Relaxed structures from a DFT study of these cases:
- (1,3-cyclohexadiene)(p-cymene)ruthenium adsorbed on amorphous TiO2 with 4.1 OH per nm²
- the reaction O-H* + Ru(cymene)(chd) → O-Ru(cymene)(chd·H)* (Ru(cymene)(chd) = (1,3-cyclohexadiene)(p-cymene)ruthenium) on amorphous TiO2 with 4.1 OH per nm²
- the reaction O-H* + Ru(cymene)(chd) → O-Ru(chd)(cymene·H)* (Ru(cymene)(chd) = (1,3-cyclohexadiene)(p-cymene)ruthenium) on amorphous TiO2 with 4.1 OH per nm²
- the reaction Ru(cymene)(chd) → Ru(cymene)* + chd (Ru(cymene)(chd) = (1,3-cyclohexadiene)(p-cymene)ruthenium) on amorphous TiO2 with 4.1 OH per nm²

They can include metastable forms and reference structures, such as a clean host or a free molecule. Learned potentials proposed many of the starting structures, and made any amorphous part.

A slab (C16H28O75RuTi36), relaxed in r2SCAN+rVV10 with the first 47 atoms held:
156
Lattice="13 0 0 -6.5 11.2583 0 0 0 35" pbc="T T F"
O 7.145 3.862 6
O -3.152 5.491 6.403
O 4.19 3.112 6.476
O 3.922 0.177 6.751
Ti 8.773 4.061 6.781
O -2.293 8.465 6.923
O 9.6 2.466 7.042
Ti 5.65 3.967 7.07
Ti -2.344 6.75 7.476
Ti 3.905 1.723 7.724
O 5.365 5.664 7.66
Ti -2.189 10.043 7.885
O -0.652 6.258 7.987
Ti 9.406 1.253 8.396
O 8.118 4.448 8.43
O 4.618 8.38 8.356
O 4.009 11.092 8.418
O 5.609 2.754 8.466
O 7.615 0.843 8.588
O 2.293 1.978 8.579
O -0.467 9.516 8.633
O -3.709 9.711 8.83
Ti 5.281 6.845 9.042
O 4.681 0.531 9.054
O -3.212 6.684 9.059
O 7.301 7.459 9.077
O 1.489 4.777 9.332
O 6.505 10.214 9.358
Ti 4.756 9.804 9.48
Ti 6.247 1.338 9.596
Ti 8.244 5.801 9.605
Ti 0.102 5.889 9.558
Ti -5.104 9.102 9.731
O 9.808 2.031 9.946
O 3.756 6.204 9.909
Ti 1.299 1.832 10.098
Ti 0.307 9.35 10.187
O 2.165 9.78 10.227
O -0.526 1.768 10.281
O 6.402 5.481 10.282
O 0.693 7.411 10.531
Ti 2.87 4.807 10.566
O -1.097 5.112 10.661
O 4.293 3.589 10.766
O 5.373 8.192 10.752
O -0.17 11.157 10.923
O 1.778 0.325 10.963
O 6.781 2.572 11.072
Ti 10.989 1.42 11.195
O 8.901 5.039 11.155
O 1.809 3.081 11.34
O -1.389 8.987 11.274
O 4.385 10.724 11.268
Ti 5.806 4.262 11.448
O -4.395 8.761 11.438
Ti -2.454 4.952 11.835
Ti 2.667 10.123 11.959
O 10.696 3.053 12.143
O 1.96 5.514 12.103
O 8.768 0.716 12.169
Ti 1.509 7.297 12.301
Ti -2.838 8.578 12.334
O 4.685 5.594 12.364
Ti 5.079 7.508 12.366
O 3.127 8.136 12.366
O 0.932 9.36 12.429
O -2.447 6.765 12.527
Ti -0.754 10.424 12.619
Ti 2.143 0.091 12.733
Ti 7.455 1.845 12.678
O -2.707 10.614 12.736
O 6.804 6.98 12.992
O 11.919 1.182 13.078
Ti 1.877 3.406 13.206
O 6.334 3.902 13.319
O 6.245 0.75 13.461
O 5.48 8.985 13.46
O 2.169 1.653 13.591
O -5.575 10.357 13.661
O -2.207 4.748 13.784
O 0.487 6.915 13.843
Ti -1.457 2.994 13.867
O 0.262 3.664 13.942
Ti 5.42 10.81 13.939
H 0.233 5.986 13.969
Ti 7.322 8.354 14.018
O -1.172 9.154 13.953
O 3.506 10.484 14.028
O 8.371 2.606 14.127
O -3.77 8.18 14.071
O 3.259 4.033 14.216
Ti 4.785 4.963 14.193
Ti -2.914 6.432 14.433
O 4.381 6.7 14.665
H 7.101 0.357 14.934
O 8.546 5.601 15.025
Ti 7.494 4.156 15.062
Ti -0.407 8.32 15.343
O 10.763 2.41 15.36
O 1.405 8.836 15.398
O 7.866 0.322 15.54
O -1.615 6.846 15.545
Ti 2.701 10.02 15.637
O 5.879 4.67 15.686
O 6.75 8.064 15.695
O 5.795 11.181 15.666
Ti 9.05 1.855 15.795
H -3.671 10.123 15.92
H 2.225 1.273 16.034
H 6.62 10.927 16.11
H 1.33 3.364 16.202
Ti 5.027 7.563 16.152
O 3.985 8.991 16.441
O 8.161 3.185 16.539
O 9.803 0.333 16.828
O -0.927 9.237 16.764
H 10.772 0.301 16.899
C 2.111 0.66 16.92
C -4.032 10.543 16.855
H 4.925 2.403 16.978
H 2.835 3.507 17.117
C 1.751 3.597 17.182
H -3.05 8.028 17.172
H -1.535 9.871 17.201
H 6.261 0.297 17.257
H -0.73 2.346 17.264
H 1.503 4.638 17.401
H 5.334 5.638 17.552
O 4.982 6.537 17.632
H 8.329 7.681 17.778
C 4.999 1.977 17.978
C -3.76 8.258 17.964
C -4.084 9.718 18.013
C 5.715 0.746 18.077
C 1.629 1.246 18.136
C -0.363 2.728 18.219
C 1.169 2.682 18.25
H -0.722 3.754 18.328
Ru 3.639 0.356 18.463
H -3.332 7.926 18.911
H -0.799 2.126 19.02
H 6.028 3.53 19.042
H 4.287 3.743 18.964
C 5.071 2.992 19.099
H 1.505 3.037 19.231
C -4.508 10.317 19.224
C 5.577 0.089 19.334
C 1.581 0.416 19.275
H -0.509 10.36 19.51
H -4.511 9.725 20.131
H 1.284 0.845 20.225
C 4.75 0.795 20.261
C 4.914 2.29 20.454
H 4.04 2.676 20.986
H 5.778 2.488 21.102
H 4.456 0.25 21.155

A slab (C16H28O75RuTi36), relaxed in r2SCAN+rVV10 with the first 47 atoms held:
156
Lattice="13 0 0 -6.5 11.2583 0 0 0 35" pbc="T T F"
O 7.145 3.862 6
O -3.152 5.491 6.403
O 4.19 3.112 6.476
O 3.922 0.177 6.751
Ti 8.773 4.061 6.781
O -2.293 8.465 6.923
O 9.6 2.466 7.042
Ti 5.65 3.967 7.07
Ti -2.344 6.75 7.476
Ti 3.905 1.723 7.724
O 5.365 5.664 7.66
Ti -2.189 10.043 7.885
O -0.652 6.258 7.987
Ti 9.406 1.253 8.396
O 8.118 4.448 8.43
O 4.618 8.38 8.356
O 4.009 11.092 8.418
O 5.609 2.754 8.466
O 7.615 0.843 8.588
O 2.293 1.978 8.579
O -0.467 9.516 8.633
O -3.709 9.711 8.83
Ti 5.281 6.845 9.042
O 4.681 0.531 9.054
O -3.212 6.684 9.059
O 7.301 7.459 9.077
O 1.489 4.777 9.332
O 6.505 10.214 9.358
Ti 4.756 9.804 9.48
Ti 6.247 1.338 9.596
Ti 8.244 5.801 9.605
Ti 0.102 5.889 9.558
Ti -5.104 9.102 9.731
O 9.808 2.031 9.946
O 3.756 6.204 9.909
Ti 1.299 1.832 10.098
Ti 0.307 9.35 10.187
O 2.165 9.78 10.227
O -0.526 1.768 10.281
O 6.402 5.481 10.282
O 0.693 7.411 10.531
Ti 2.87 4.807 10.566
O -1.097 5.112 10.661
O 4.293 3.589 10.766
O 5.373 8.192 10.752
O -0.17 11.157 10.923
O 1.778 0.325 10.963
O 6.785 2.574 11.073
Ti 10.986 1.422 11.196
O 8.9 5.049 11.159
O 1.814 3.081 11.336
O -1.376 8.982 11.288
O 4.391 10.719 11.278
Ti 5.807 4.259 11.447
O -4.384 8.754 11.429
Ti -2.456 4.956 11.837
Ti 2.661 10.133 11.96
O 10.687 3.058 12.135
O 1.956 5.519 12.098
O 8.779 0.727 12.156
Ti 1.51 7.297 12.3
Ti -2.834 8.579 12.332
O 4.687 5.589 12.371
Ti 5.075 7.498 12.361
O 3.123 8.126 12.356
O 0.935 9.355 12.434
O -2.431 6.768 12.537
Ti -0.744 10.426 12.633
Ti 2.147 0.078 12.725
Ti 7.471 1.86 12.682
O -2.695 10.609 12.737
O 6.804 6.989 12.989
O 11.892 1.187 13.083
Ti 1.86 3.396 13.203
O 6.34 3.897 13.32
O 6.271 0.756 13.452
O 5.446 8.97 13.472
O 2.125 1.641 13.578
O -5.601 10.336 13.596
O -2.255 4.741 13.791
Ti -1.48 2.997 13.869
O 0.227 3.689 13.889
O 0.508 6.894 13.878
Ti 5.399 10.797 13.904
H 0.265 5.96 13.985
Ti 7.323 8.363 14.009
O -1.146 9.179 13.997
O 3.473 10.485 14.018
O 8.39 2.614 14.138
O -3.773 8.189 14.062
O 3.253 4.018 14.195
Ti 4.777 4.946 14.201
Ti -2.936 6.435 14.431
O 4.379 6.685 14.679
H 7.094 0.388 14.996
O 8.511 5.631 15.023
Ti 7.491 4.162 15.064
H 4.137 1.416 15.186
Ti -0.363 8.261 15.324
O 10.791 2.418 15.393
O 1.397 8.882 15.401
O -1.635 6.839 15.544
O 7.872 0.355 15.581
Ti 2.707 10.058 15.648
O 5.781 11.139 15.633
O 5.87 4.648 15.69
O 6.742 8.134 15.698
H 2.019 0.044 15.777
Ti 9.067 1.881 15.818
H 5.058 0.145 16.023
H 1.074 1.972 16.026
Ti 5.027 7.578 16.143
H 6.343 10.528 16.131
C 4.542 1.099 16.15
H 0.07 4.215 16.42
O 3.979 9.002 16.445
H 5.268 1.848 16.479
O 8.175 3.216 16.549
C 1.577 2.669 16.685
H -3.504 10.138 16.661
C -4.039 11.086 16.753
O 9.796 0.354 16.858
C 1.001 3.953 16.91
O -0.861 9.057 16.884
H 10.754 0.344 17.008
C 3.413 0.94 17.175
H 1.522 6.963 17.268
C 2.735 2.271 17.385
H -1.633 8.774 17.382
H 5.301 5.639 17.508
H -4.846 10.97 17.482
O 5.015 6.558 17.623
H -0.048 6.268 17.728
C 1.595 4.89 17.792
C 1.021 6.264 17.95
H 3.862 0.656 18.134
H 11.446 2.444 18.343
C 3.299 3.2 18.316
H 12.32 0.106 18.387
C 2.755 4.491 18.502
Ru 1.175 2.927 18.838
H 4.152 2.888 18.909
H 1.166 6.649 18.959
C -0.81 2.127 19.074
H 3.21 5.173 19.21
C 12.226 0.636 19.344
H 11.279 0.298 19.787
H -5.469 10.763 19.793
C -0.52 3.066 20.118
C 0.417 0.288 20.245
H -1.051 4.003 20.248
C 1.268 1.522 20.484
H 2.247 1.326 20.917
C 0.634 2.742 20.888
H -6.43 11.141 21.205
H 1.03 3.416 21.639

A slab (C16H28O75RuTi36), relaxed in r2SCAN+rVV10 with the first 47 atoms held:
156
Lattice="13 0 0 -6.5 11.2583 0 0 0 35" pbc="T T F"
O 7.145 3.862 6
O -3.152 5.491 6.403
O 4.19 3.112 6.476
O 3.922 0.177 6.751
Ti 8.773 4.061 6.781
O -2.293 8.465 6.923
O 9.6 2.466 7.042
Ti 5.65 3.967 7.07
Ti -2.344 6.75 7.476
Ti 3.905 1.723 7.724
O 5.365 5.664 7.66
Ti -2.189 10.043 7.885
O -0.652 6.258 7.987
Ti 9.406 1.253 8.396
O 8.118 4.448 8.43
O 4.618 8.38 8.356
O 4.009 11.092 8.418
O 5.609 2.754 8.466
O 7.615 0.843 8.588
O 2.293 1.978 8.579
O -0.467 9.516 8.633
O -3.709 9.711 8.83
Ti 5.281 6.845 9.042
O 4.681 0.531 9.054
O -3.212 6.684 9.059
O 7.301 7.459 9.077
O 1.489 4.777 9.332
O 6.505 10.214 9.358
Ti 4.756 9.804 9.48
Ti 6.247 1.338 9.596
Ti 8.244 5.801 9.605
Ti 0.102 5.889 9.558
Ti -5.104 9.102 9.731
O 9.808 2.031 9.946
O 3.756 6.204 9.909
Ti 1.299 1.832 10.098
Ti 0.307 9.35 10.187
O 2.165 9.78 10.227
O -0.526 1.768 10.281
O 6.402 5.481 10.282
O 0.693 7.411 10.531
Ti 2.87 4.807 10.566
O -1.097 5.112 10.661
O 4.293 3.589 10.766
O 5.373 8.192 10.752
O -0.17 11.157 10.923
O 1.778 0.325 10.963
O 6.791 2.584 11.06
Ti 10.989 1.428 11.198
O 8.907 5.049 11.157
O 1.804 3.084 11.34
O -1.358 8.972 11.343
O 4.393 10.731 11.269
Ti 5.81 4.255 11.443
O -4.453 8.73 11.439
Ti -2.443 4.943 11.836
Ti 2.664 10.144 11.96
O 1.961 5.51 12.111
O 8.767 0.718 12.165
O 10.683 3.055 12.166
O 4.679 5.594 12.347
Ti 1.526 7.307 12.291
O 3.138 8.128 12.342
Ti -2.889 8.562 12.287
Ti 5.084 7.505 12.363
O 0.945 9.342 12.434
O -2.432 6.77 12.507
Ti 2.179 0.097 12.734
Ti 7.445 1.854 12.673
Ti -0.741 10.404 12.675
O -2.704 10.532 12.76
O 6.812 6.958 12.996
O 11.947 1.203 13.065
Ti 1.915 3.42 13.214
O 6.318 3.896 13.321
O 6.211 0.796 13.428
O 5.529 8.989 13.42
O 2.284 1.666 13.557
O -5.545 10.381 13.665
O -2.087 4.784 13.774
O 0.484 6.912 13.85
Ti -1.431 2.994 13.883
H 0.177 5.994 13.928
Ti 5.446 10.812 13.886
O 0.317 3.601 13.995
O -3.726 8.201 14.04
Ti 7.345 8.349 13.989
O 3.536 10.474 13.981
O 8.376 2.626 14.108
Ti 4.79 5.011 14.172
O -0.985 9.389 14.214
O 3.265 4.07 14.258
Ti -2.855 6.453 14.416
O 4.352 6.755 14.604
H 7.08 0.323 14.991
Ti 7.508 4.202 15.038
O 8.631 5.589 14.987
O 1.563 8.792 15.34
O 10.756 2.441 15.365
Ti -0.223 8.254 15.37
O 7.908 0.3 15.501
O -1.59 6.904 15.543
H 4.659 2.029 15.571
O 5.958 4.908 15.628
Ti 2.795 10.029 15.619
O 5.727 11.157 15.623
O 6.787 8.047 15.661
H 1.347 1.598 15.762
Ti 9.027 1.873 15.775
Ti 5.064 7.523 16.125
H -4.217 10.562 16.121
H 6.494 10.869 16.147
O 4.087 8.994 16.412
O 8.128 3.206 16.514
C 4.855 2.011 16.641
H 0.954 3.866 16.73
O 9.824 0.364 16.809
C 1.498 1.235 16.771
H -1.076 11.198 16.769
H 10.795 0.37 16.86
C -4.501 11.172 16.975
H 3.955 3.964 17.099
O -0.479 8.848 17.063
C 5.32 0.853 17.348
C 4.465 3.091 17.492
H -3.375 8.934 17.501
H -0.507 3.379 17.585
H -1.233 8.621 17.615
C 0.583 3.43 17.659
H 5.312 5.672 17.673
O 4.952 6.569 17.652
Ru 3.308 1.394 17.94
C 1.161 2.064 17.875
H 7.321 1.112 18.102
H 7.257 8.449 18.114
C -4.244 10.68 18.289
C 6.3 0.998 18.492
H 0.835 4.1 18.482
C -3.757 9.264 18.477
C 8.06 8.363 18.845
C 4.638 2.829 18.889
H 8.369 7.315 18.882
H 6.312 0.071 19.071
C 1.48 1.586 19.166
H -1.824 9.83 19.302
C 2.007 0.278 19.383
C 5.923 2.19 19.379
H 6.729 2.937 19.384
H -2.258 8.116 19.54
C -2.642 9.14 19.513
H 4.189 3.55 19.57
H 7.663 8.637 19.825
H 1.342 2.245 20.016
H 5.792 1.872 20.417
H -4.275 11.212 20.392
H -3.011 9.36 20.517

A slab (C16H28O75RuTi36), relaxed in r2SCAN+rVV10 with the first 47 atoms held:
156
Lattice="13 0 0 -6.5 11.2583 0 0 0 35" pbc="T T F"
O 7.145 3.862 6
O -3.152 5.491 6.403
O 4.19 3.112 6.476
O 3.922 0.177 6.751
Ti 8.773 4.061 6.781
O -2.293 8.465 6.923
O 9.6 2.466 7.042
Ti 5.65 3.967 7.07
Ti -2.344 6.75 7.476
Ti 3.905 1.723 7.724
O 5.365 5.664 7.66
Ti -2.189 10.043 7.885
O -0.652 6.258 7.987
Ti 9.406 1.253 8.396
O 8.118 4.448 8.43
O 4.618 8.38 8.356
O 4.009 11.092 8.418
O 5.609 2.754 8.466
O 7.615 0.843 8.588
O 2.293 1.978 8.579
O -0.467 9.516 8.633
O -3.709 9.711 8.83
Ti 5.281 6.845 9.042
O 4.681 0.531 9.054
O -3.212 6.684 9.059
O 7.301 7.459 9.077
O 1.489 4.777 9.332
O 6.505 10.214 9.358
Ti 4.756 9.804 9.48
Ti 6.247 1.338 9.596
Ti 8.244 5.801 9.605
Ti 0.102 5.889 9.558
Ti -5.104 9.102 9.731
O 9.808 2.031 9.946
O 3.756 6.204 9.909
Ti 1.299 1.832 10.098
Ti 0.307 9.35 10.187
O 2.165 9.78 10.227
O -0.526 1.768 10.281
O 6.402 5.481 10.282
O 0.693 7.411 10.531
Ti 2.87 4.807 10.566
O -1.097 5.112 10.661
O 4.293 3.589 10.766
O 5.373 8.192 10.752
O -0.17 11.157 10.923
O 1.778 0.325 10.963
O 6.777 2.565 11.08
Ti 10.99 1.421 11.196
O 8.896 5.032 11.152
O 1.806 3.091 11.328
O -1.391 8.983 11.255
O 4.385 10.721 11.276
Ti 5.808 4.259 11.447
O -4.385 8.765 11.435
Ti -2.46 4.947 11.832
Ti 2.664 10.121 11.958
O 10.698 3.051 12.14
O 1.962 5.512 12.104
O 8.761 0.715 12.166
Ti 1.506 7.298 12.3
Ti -2.822 8.575 12.332
O 4.691 5.586 12.373
Ti 5.081 7.502 12.364
O 3.123 8.133 12.368
O 0.928 9.357 12.427
O -2.45 6.757 12.528
Ti -0.756 10.431 12.61
Ti 2.144 0.095 12.732
Ti 7.452 1.837 12.688
O -2.697 10.631 12.718
O 6.808 7 12.976
O 11.898 1.184 13.089
Ti 1.857 3.429 13.196
O 6.341 3.893 13.322
O 6.253 0.736 13.48
O 2.139 1.674 13.55
O 5.448 8.979 13.474
O -5.6 10.358 13.625
O -2.264 4.73 13.785
O 0.492 6.909 13.846
Ti -1.467 2.997 13.877
O 0.237 3.702 13.918
O -1.202 9.117 13.901
Ti 5.401 10.803 13.931
H 0.242 5.979 13.969
Ti 7.329 8.377 14.001
O 3.471 10.496 14.043
O 8.375 2.582 14.146
O -3.777 8.178 14.066
O 3.24 4.045 14.22
Ti 4.78 4.945 14.201
Ti -2.947 6.422 14.429
O 4.407 6.686 14.675
H 7.061 0.365 15.046
O 8.502 5.601 15.027
Ti 7.487 4.136 15.068
Ti -0.455 8.302 15.314
O 10.784 2.411 15.389
O 1.348 8.861 15.416
O -1.631 6.809 15.524
H -2.723 10.975 15.538
O 7.831 0.337 15.644
Ti 2.664 10.029 15.646
O 5.858 4.598 15.702
O 6.761 8.112 15.684
O 5.802 11.138 15.66
Ti 9.069 1.856 15.811
H 1.155 2.196 15.91
H 3.812 2.196 16.067
Ti 5.038 7.611 16.128
H 6.61 10.827 16.097
C 3.151 0.168 16.303
O 3.941 8.99 16.452
C 3.091 1.569 16.587
O 8.176 3.184 16.559
O -1.055 9.216 16.697
O 9.823 0.329 16.832
C 1.739 2.211 16.838
H 10.794 0.285 16.866
H 1.868 3.265 17.1
H -4.142 9.549 17.148
H -1.557 9.949 17.12
C -4.15 10.634 17.187
H 5.44 5.679 17.403
O 5.052 6.551 17.584
H -0.062 1.312 17.668
C 0.995 1.452 17.938
H 6.422 1.88 17.887
H 4.884 3.78 18.097
C 1.68 0.128 18.21
H 0.202 10.698 18.249
Ru 3.812 0.48 18.308
C 5.815 1.372 18.629
C -0.537 11.241 18.827
H 0.99 2.028 18.868
H -5.257 10.802 19.018
H -0.849 8.563 19.094
C 4.818 3.626 19.181
H 2.652 3.777 19.271
C 4.878 2.133 19.389
H 6.974 3.88 19.417
H 3.513 5.321 19.375
C 3.534 4.275 19.679
H 6.029 5.353 19.693
C 6.046 4.272 19.837
C -1.355 10.541 19.753
C -1.181 9.074 19.997
C 4.057 1.443 20.301
H -2.114 8.62 20.331
C 4.162 0.029 20.443
H 3.29 1.973 20.848
H 3.473 4.244 20.77
H -0.43 8.909 20.776
H 6.047 4.071 20.912
H -3.022 10.771 21.106

A slab (H6O75Ti36), relaxed in r2SCAN+rVV10 with the first 47 atoms held:
117
Lattice="13 0 0 -6.5 11.2583 0 0 0 35" pbc="T T F"
O 7.145 3.862 6
O -3.152 5.491 6.403
O 4.19 3.112 6.476
O 3.922 0.177 6.751
Ti 8.773 4.061 6.781
O -2.293 8.465 6.923
O 9.6 2.466 7.042
Ti 5.65 3.967 7.07
Ti -2.344 6.75 7.476
Ti 3.905 1.723 7.724
O 5.365 5.664 7.66
Ti -2.189 10.043 7.885
O -0.652 6.258 7.987
Ti 9.406 1.253 8.396
O 8.118 4.448 8.43
O 4.618 8.38 8.356
O 4.009 11.092 8.418
O 5.609 2.754 8.466
O 7.615 0.843 8.588
O 2.293 1.978 8.579
O -0.467 9.516 8.633
O -3.709 9.711 8.83
Ti 5.281 6.845 9.042
O 4.681 0.531 9.054
O -3.212 6.684 9.059
O 7.301 7.459 9.077
O 1.489 4.777 9.332
O 6.505 10.214 9.358
Ti 4.756 9.804 9.48
Ti 6.247 1.338 9.596
Ti 8.244 5.801 9.605
Ti 0.102 5.889 9.558
Ti -5.104 9.102 9.731
O 9.808 2.031 9.946
O 3.756 6.204 9.909
Ti 1.299 1.832 10.098
Ti 0.307 9.35 10.187
O 2.165 9.78 10.227
O -0.526 1.768 10.281
O 6.402 5.481 10.282
O 0.693 7.411 10.531
Ti 2.87 4.807 10.566
O -1.097 5.112 10.661
O 4.293 3.589 10.766
O 5.373 8.192 10.752
O -0.17 11.157 10.923
O 1.778 0.325 10.963
O 6.782 2.57 11.074
Ti 10.989 1.424 11.197
O 8.904 5.04 11.155
O 1.808 3.08 11.344
O -1.388 8.983 11.263
O 4.386 10.726 11.273
Ti 5.808 4.258 11.444
O -4.388 8.755 11.432
Ti -2.452 4.95 11.838
Ti 2.661 10.129 11.959
O 10.703 3.056 12.148
O 1.958 5.519 12.098
O 8.767 0.721 12.162
Ti 1.506 7.295 12.298
Ti -2.827 8.579 12.327
O 4.684 5.588 12.362
Ti 5.068 7.503 12.36
O 3.122 8.132 12.358
O 0.929 9.358 12.429
O -2.44 6.764 12.53
Ti -0.754 10.431 12.618
Ti 2.145 0.087 12.731
Ti 7.455 1.845 12.683
O -2.7 10.619 12.717
O 6.794 6.985 12.993
O 11.912 1.182 13.09
Ti 1.871 3.391 13.216
O 6.335 3.896 13.316
O 5.456 8.987 13.45
O 6.249 0.748 13.466
O 2.154 1.644 13.594
O -5.586 10.341 13.622
O -2.22 4.748 13.794
Ti -1.457 3 13.883
O 0.257 3.677 13.949
O 0.49 6.897 13.854
O -1.185 9.141 13.931
Ti 5.406 10.801 13.918
H 0.254 5.963 13.977
Ti 7.322 8.363 14.004
O 3.474 10.485 14.022
O 8.378 2.605 14.13
O -3.779 8.18 14.061
O 3.253 4.031 14.216
Ti 4.779 4.957 14.19
Ti -2.925 6.438 14.43
O 4.375 6.697 14.655
H 7.067 0.367 15.022
O 8.527 5.621 15.012
Ti 7.492 4.164 15.056
Ti -0.395 8.295 15.304
O 10.78 2.405 15.379
O 1.38 8.869 15.392
O 7.855 0.343 15.593
O -1.634 6.864 15.55
Ti 2.694 10.044 15.64
O 5.879 4.678 15.679
O 6.723 8.138 15.692
O 5.781 11.108 15.664
Ti 9.053 1.87 15.802
Ti 5.016 7.562 16.14
H 6.268 10.411 16.128
O 3.969 8.988 16.433
O 8.171 3.21 16.537
O 9.819 0.346 16.823
O -0.902 9.187 16.797
H 10.79 0.331 16.862
H -1.726 9.046 17.27
H 5.361 5.653 17.539
O 4.999 6.546 17.621

A slab (C10H20O75RuTi36, net moment 2 μB), relaxed in r2SCAN+rVV10 with the first 47 atoms held:
142
Lattice="13 0 0 -6.5 11.2583 0 0 0 35" pbc="T T F"
O 7.145 3.862 6
O -3.152 5.491 6.403
O 4.19 3.112 6.476
O 3.922 0.177 6.751
Ti 8.773 4.061 6.781
O -2.293 8.465 6.923
O 9.6 2.466 7.042
Ti 5.65 3.967 7.07
Ti -2.344 6.75 7.476
Ti 3.905 1.723 7.724
O 5.365 5.664 7.66
Ti -2.189 10.043 7.885
O -0.652 6.258 7.987
Ti 9.406 1.253 8.396
O 8.118 4.448 8.43
O 4.618 8.38 8.356
O 4.009 11.092 8.418
O 5.609 2.754 8.466
O 7.615 0.843 8.588
O 2.293 1.978 8.579
O -0.467 9.516 8.633
O -3.709 9.711 8.83
Ti 5.281 6.845 9.042
O 4.681 0.531 9.054
O -3.212 6.684 9.059
O 7.301 7.459 9.077
O 1.489 4.777 9.332
O 6.505 10.214 9.358
Ti 4.756 9.804 9.48
Ti 6.247 1.338 9.596
Ti 8.244 5.801 9.605
Ti 0.102 5.889 9.558
Ti -5.104 9.102 9.731
O 9.808 2.031 9.946
O 3.756 6.204 9.909
Ti 1.299 1.832 10.098
Ti 0.307 9.35 10.187
O 2.165 9.78 10.227
O -0.526 1.768 10.281
O 6.402 5.481 10.282
O 0.693 7.411 10.531
Ti 2.87 4.807 10.566
O -1.097 5.112 10.661
O 4.293 3.589 10.766
O 5.373 8.192 10.752
O -0.17 11.157 10.923
O 1.778 0.325 10.963
O 6.774 2.559 11.086
Ti 10.99 1.418 11.196
O 8.906 5.031 11.152
O -1.407 8.985 11.218
O 1.814 3.07 11.32
O 4.399 10.738 11.275
Ti 5.809 4.258 11.443
O -4.398 8.781 11.442
Ti -2.449 4.959 11.836
Ti 2.678 10.047 11.962
O 2.014 5.419 12.14
O 8.79 0.71 12.165
O 10.707 3.068 12.165
Ti 1.537 7.323 12.287
Ti -2.816 8.598 12.309
O 4.74 5.607 12.405
Ti 5.09 7.529 12.367
O 3.199 8.154 12.428
O -2.482 6.77 12.531
O 0.915 9.364 12.461
Ti -0.735 10.444 12.594
Ti 2.167 0.133 12.734
Ti 7.49 1.794 12.661
O -2.677 10.632 12.744
O 6.823 7.045 13.029
O 11.925 1.203 13.102
Ti 1.912 3.499 13.173
O 6.381 3.918 13.336
O 6.321 0.685 13.525
O 2.214 1.714 13.531
O 5.464 9.037 13.468
O -5.566 10.403 13.663
O -2.183 4.781 13.811
O -1.215 9.02 13.818
Ti -1.414 3.028 13.868
O 0.298 3.708 13.944
O 0.49 6.799 13.879
Ti 5.402 10.833 13.946
H 0.343 5.848 14.015
Ti 7.34 8.432 14.019
O -3.778 8.195 14.083
O 3.471 10.556 14.145
O 8.379 2.529 14.155
O 3.311 4.043 14.25
Ti 4.833 4.954 14.215
Ti -2.933 6.461 14.429
O 4.456 6.686 14.755
Ti 7.528 4.136 15.036
O 8.535 5.618 15.002
H 7.071 0.322 15.061
Ti -0.339 8.183 15.094
O 10.817 2.439 15.38
O 1.398 8.837 15.378
O -1.659 6.946 15.601
O 5.935 4.588 15.727
O 6.749 8.228 15.733
Ti 2.704 10.003 15.737
O 5.793 11.128 15.713
O 7.724 0.301 15.797
Ti 9.12 1.863 15.784
H 6.32 10.427 16.126
Ti 5.078 7.592 16.198
O 8.279 3.209 16.545
O 3.948 8.952 16.569
O -0.809 9.428 16.552
H 10.879 0.339 16.701
O 9.903 0.381 16.81
H 4.453 1.915 16.885
H -1.704 9.313 16.888
H 5.535 5.626 17.374
H 3.997 3.505 17.492
O 5.173 6.492 17.632
Ru 0.311 10.814 17.641
C 4.318 2.507 17.793
H 6.354 3.118 17.989
H 3.504 2.067 18.375
C 5.609 2.599 18.6
H 8.247 1.92 18.689
C 6.205 1.255 18.945
C 7.621 1.082 18.973
C 5.416 0.118 19.241
H 4.337 0.173 19.164
H 2.804 11.004 19.221
H 2.52 8.522 19.319
C 1.728 11.098 19.286
H 0.911 7.806 19.483
C -0.476 10.118 19.513
H 5.036 4.409 19.646
H -1.106 9.242 19.625
C 0.937 9.95 19.555
C 1.558 8.615 19.824
C 5.399 3.408 19.886
H 6.328 3.507 20.45
H 4.662 2.921 20.53
H 1.723 8.481 20.897
